Relaxed structures: Pm-3m LaSn3(111) on R-3m Sr3V2O8(0001)

3 cells of LaSn3(111) on 4 of Sr3V2O8(0001), with [11-2] along [1-210]; the film is strained by −4.7% and −4.7% in the plane and +3.7% along its normal. The learned potential PET-MAD placed the film on the substrate, for up to three pairs of terminations. DFT then relaxed up to 6 Å on each side of the interface, with the rest of the substrate held and the rest of the film rigid, and the same atoms of each slab alone.

The interface (15 La, 96 O, 45 Sn, 36 Sr and 24 V atoms), relaxed in r2SCAN+rVV10:
216
Lattice="11.1574 0 0 -5.5787 9.6626 0 0 0 48" pbc="T T F"
Sr 5.482 0.011 7.453
Sr 11.061 0.011 7.453
Sr 2.693 4.842 7.453
Sr 8.271 4.842 7.453
O 2.416 0.122 7.695
O 7.995 0.122 7.695
O -0.373 4.954 7.695
O 5.205 4.954 7.695
O 4.235 2.178 7.882
O 9.813 2.178 7.882
O 1.446 7.01 7.882
O 7.024 7.01 7.882
O 1.511 2.726 8.082
O 7.09 2.726 8.082
O -1.278 7.558 8.082
O 4.301 7.558 8.082
V 2.739 1.606 8.466
V 8.318 1.606 8.466
V -0.05 6.438 8.466
V 5.528 6.438 8.466
O -2.598 4.674 9.733
O 2.981 4.674 9.733
O -5.387 9.505 9.733
O 0.191 9.505 9.733
Sr -0.165 3.414 9.871
Sr 5.414 3.414 9.871
Sr -2.954 8.245 9.871
Sr 2.624 8.245 9.871
O 2.885 1.289 10.139
O 8.463 1.289 10.139
O 0.095 6.12 10.139
O 5.674 6.12 10.139
V 5.573 0.002 11.411
V 11.152 0.002 11.411
V 2.783 4.833 11.411
V 8.362 4.833 11.411
O -0.07 1.635 11.906
O 5.508 1.635 11.906
O 1.397 3.992 11.943
O 6.976 3.992 11.943
O -2.86 6.466 11.906
O 2.719 6.466 11.906
O -1.392 8.823 11.943
O 4.187 8.823 11.943
O -1.423 4.078 12.078
O 4.156 4.078 12.078
O -4.212 8.909 12.078
O 1.367 8.909 12.078
Sr 2.789 1.61 12.551
Sr 8.368 1.61 12.551
Sr 0 6.442 12.551
Sr 5.579 6.442 12.551
Sr 0 3.221 13.971
Sr 5.579 3.221 13.971
Sr -2.789 8.052 13.971
Sr 2.789 8.052 13.971
O 1.395 0.806 14.569
O 4.183 0.806 14.569
O 6.974 0.806 14.569
O 9.762 0.806 14.569
O 2.789 3.22 14.569
O 8.368 3.22 14.569
O -1.394 5.637 14.569
O 1.394 5.637 14.569
O 4.185 5.637 14.569
O 6.973 5.637 14.569
O 0 8.051 14.569
O 5.579 8.051 14.569
V 0 0 15.154
V 5.579 0 15.154
V -2.789 4.831 15.154
V 2.789 4.831 15.154
O 0 3.221 16.381
O 5.579 3.221 16.381
O -2.789 8.052 16.381
O 2.789 8.052 16.381
Sr 2.789 1.61 16.617
Sr 8.368 1.61 16.617
Sr 0 6.442 16.617
Sr 5.579 6.442 16.617
O 0 0 16.852
O 5.579 0 16.852
O -2.789 4.831 16.852
O 2.789 4.831 16.852
V 0 3.221 18.079
V 5.579 3.221 18.079
V -2.789 8.052 18.079
V 2.789 8.052 18.079
O 2.789 0.001 18.664
O 8.368 0.001 18.664
O -1.396 2.415 18.664
O 1.395 2.415 18.664
O 4.183 2.415 18.664
O 6.974 2.415 18.664
O 0 4.832 18.664
O 5.579 4.832 18.664
O -4.185 7.247 18.664
O -1.394 7.247 18.664
O 1.394 7.247 18.664
O 4.185 7.247 18.664
Sr 0 0 19.262
Sr 5.579 0 19.262
Sr -2.789 4.831 19.262
Sr 2.789 4.831 19.262
Sr 2.789 1.61 20.683
Sr 8.368 1.61 20.683
Sr 0 6.442 20.683
Sr 5.579 6.442 20.683
O 4.002 8.848 21.125
O 4.21 3.957 21.191
O 1.381 4.054 21.163
O -2.61 6.499 21.246
O 0.085 1.591 21.282
O 6.985 4.134 21.269
O 2.733 6.358 21.33
O -4.31 8.727 21.287
O -1.538 9.064 21.269
O 5.81 1.631 21.359
O -1.383 4.019 21.413
O 1.185 8.625 21.467
V 5.631 3.265 21.85
V -2.822 8.092 21.843
V 0.068 3.212 21.859
V 2.726 7.979 21.876
O 3.049 1.873 23.098
O 5.534 6.433 23.064
O 8.887 1.279 23.203
Sr 5.332 9.486 23.205
Sr 2.902 4.57 23.263
Sr -2.916 5.083 23.336
Sr 5.255 0.137 23.432
O 0.395 3.298 23.504
O 5.551 3.437 23.535
O -2.772 8.03 23.535
O 3.046 7.979 23.529
O -0.952 5.532 24.695
V 8.391 1.597 24.811
V 2.607 1.678 24.751
V 5.43 6.45 24.765
O 0.408 7.941 24.858
O 1.126 0.89 24.986
O 6.79 1.151 25.08
O 8.455 3.283 25.084
O 6.894 5.816 25.347
O 5.321 8.046 25.308
O 3.77 0.675 25.422
O 4.094 5.527 25.405
O 2.533 3.251 25.516
V -0.235 6.648 25.737
Sr -0.19 3.342 25.827
Sr 6.132 3.438 25.904
Sr 2.682 8.094 25.902
Sr -3.399 8.394 25.961
O 9.332 0.872 26.081
O 1.164 5.821 26.395
O -1.407 7.213 26.893
La 3.047 4.558 27.439
La 9.171 1.011 28.728
Sn 3.555 1.211 29.018
Sn -2.091 4.201 28.986
Sn 6.149 5.765 28.973
Sn 0.879 2.591 29.096
Sn 6.159 2.708 29.145
Sn -4.849 8.961 29.136
Sn 0.748 9.209 29.093
Sn 3.516 7.387 29.188
La -1.957 7.432 29.259
Sn 0.762 5.673 29.429
Sn -1.103 2.671 31.64
Sn 4.43 2.64 31.698
Sn 4.449 5.777 31.677
Sn 7.271 1.012 31.754
Sn 4.439 9.11 31.836
Sn 1.754 4.223 31.883
Sn -3.937 7.44 31.926
La 1.66 0.997 32.042
La 7.244 4.221 32.022
Sn -1.126 5.846 32.014
Sn -1.123 9.075 31.961
La 1.685 7.475 32.078
Sn -0.212 0.988 34.767
La 5.366 0.988 34.767
Sn 2.577 2.599 34.767
Sn 8.156 2.599 34.767
La -0.212 4.209 34.767
Sn 5.366 4.209 34.767
Sn -3.002 5.819 34.767
Sn 2.577 5.819 34.767
Sn -0.212 7.43 34.767
La 5.366 7.43 34.767
Sn -3.002 9.04 34.767
Sn 2.577 9.04 34.767
La 9.081 0.985 37.485
La 3.502 4.206 37.485
La -2.076 7.426 37.485
Sn 3.559 0.986 37.599
Sn 0.686 2.644 37.607
Sn 6.268 2.553 37.596
Sn -2.02 4.207 37.599
Sn 0.689 5.774 37.596
Sn 6.265 5.864 37.607
Sn 3.559 7.428 37.599
Sn -4.889 8.995 37.596
Sn 0.686 9.085 37.607
La 1.641 0.975 40.214
La 7.22 4.195 40.214
La 1.641 7.416 40.214
Sn 7.206 0.973 40.502
Sn -1.142 2.597 40.533
Sn 4.442 2.564 40.504
Sn 1.627 4.194 40.502
Sn -1.137 5.785 40.504
Sn 4.437 5.818 40.533
Sn -3.952 7.415 40.502
Sn -1.142 9.039 40.533
Sn 4.442 9.005 40.504

The strained slab of Pm-3m LaSn3(111) alone (15 La and 45 Sn atoms), relaxed in r2SCAN+rVV10:
60
Lattice="11.1574 0 0 -5.5787 9.6626 0 0 0 25.6" pbc="T T F"
Sn 3.534 1.055 7.081
Sn 0.772 2.647 7.094
Sn 6.336 2.657 7.095
Sn -2.045 4.276 7.081
Sn 0.757 5.878 7.095
Sn 6.351 5.868 7.094
Sn 3.533 7.497 7.08
Sn -4.822 9.099 7.095
Sn 0.772 9.089 7.094
La 9.131 1.056 7.33
La 3.552 4.277 7.331
La -2.026 7.498 7.33
Sn 7.202 1.014 9.926
Sn 4.482 2.583 9.926
Sn -1.091 2.671 9.941
Sn 1.623 4.234 9.926
Sn -1.096 5.804 9.926
Sn 4.487 5.892 9.941
Sn -3.956 7.455 9.926
Sn 4.482 9.025 9.926
Sn -1.091 9.113 9.942
La 1.672 1.015 10.095
La 7.251 4.236 10.095
La 1.672 7.457 10.095
Sn -0.193 1.004 12.809
La 5.386 1.004 12.809
Sn 2.597 2.615 12.809
Sn 8.175 2.615 12.809
La -0.193 4.225 12.809
Sn 5.386 4.225 12.809
Sn -2.982 5.835 12.809
Sn 2.597 5.835 12.809
Sn -0.193 7.446 12.809
La 5.386 7.446 12.809
Sn -2.982 9.056 12.809
Sn 2.597 9.056 12.809
La 9.101 1.001 15.527
La 3.522 4.222 15.527
La -2.057 7.443 15.527
Sn 3.578 1.002 15.641
Sn 6.288 2.569 15.638
Sn 0.706 2.66 15.649
Sn -2.001 4.223 15.641
Sn 0.709 5.79 15.638
Sn 6.284 5.881 15.649
Sn 3.578 7.444 15.641
Sn -4.87 9.011 15.638
Sn 0.705 9.101 15.649
La 1.661 0.991 18.256
La 7.239 4.212 18.256
La 1.661 7.432 18.256
Sn 7.225 0.99 18.543
Sn 4.462 2.58 18.545
Sn 1.646 4.21 18.543
Sn -1.117 5.801 18.545
Sn -3.932 7.431 18.543
Sn 4.462 9.022 18.545
Sn -1.122 2.613 18.575
Sn 4.456 5.834 18.575
Sn -1.122 9.055 18.575
